Relaxed point defects in Mg2Ir2CoNi (Ama2)

Each is one defect in a periodic cell, named by the atoms that it adds and removes. Nearby atoms may have rearranged, and its site needn't be the most stable one. Unless it was free, the lattice is the bulk crystal's, which may come from another functional.

One Co vacancy (Co7Ir16Mg16Ni8, net moment 2.3 μB), relaxed in r2SCAN:
47
Lattice="0 -0.012 9.6488 8.318 -4.3275 -2.4068 8.318 4.3275 2.4068" pbc="T T T"
Ir 8.318 -4.323 -2.364
Mg 7.795 -2.886 0.023
Ir 10.398 -1.544 -0.01
Ir 4.167 -0.01 0.027
Ir 8.31 -0.01 0.027
Ir 12.477 0.004 0.042
Co 6.238 -0.711 1.213
Co 14.556 -0.734 1.188
Co 2.092 0.708 1.188
Co 10.385 0.708 1.188
Ir 6.238 -2.791 2.42
Mg 3.633 -1.456 2.433
Mg 8.844 -1.456 2.433
Mg 11.946 -1.442 2.434
Mg 13 1.442 2.43
Mg 4.691 1.458 2.409
Mg 7.786 1.458 2.409
Ir 10.397 2.784 2.396
Ni 14.556 -0.721 3.58
Ni 2.104 0.692 3.581
Ni 10.373 0.692 3.581
Ni 6.238 -0.745 3.657
Ir 10.38 -1.543 4.822
Ir 4.184 0.03 4.841
Ir 8.293 0.03 4.841
Ir 6.238 1.49 4.826
Mg 8.848 2.885 4.841
Mg 7.774 -2.863 4.863
Ir 0.004 -0.005 4.87
Ir 12.473 -0.005 4.87
Co 14.556 -0.728 6.003
Co 2.093 0.704 6.02
Co 10.384 0.704 6.02
Mg 3.65 -1.454 7.247
Mg 8.827 -1.454 7.247
Mg 11.945 -1.452 7.249
Mg 4.685 1.434 7.237
Mg 7.792 1.434 7.237
Ir 10.415 2.784 7.229
Ir 6.238 -2.796 7.261
Mg 13.021 1.464 7.27
Ni 6.238 -0.749 8.412
Ni 14.556 -0.707 8.387
Ni 2.076 0.689 8.396
Ni 10.401 0.689 8.396
Ir 6.238 1.53 9.608
Mg 8.849 2.875 9.655
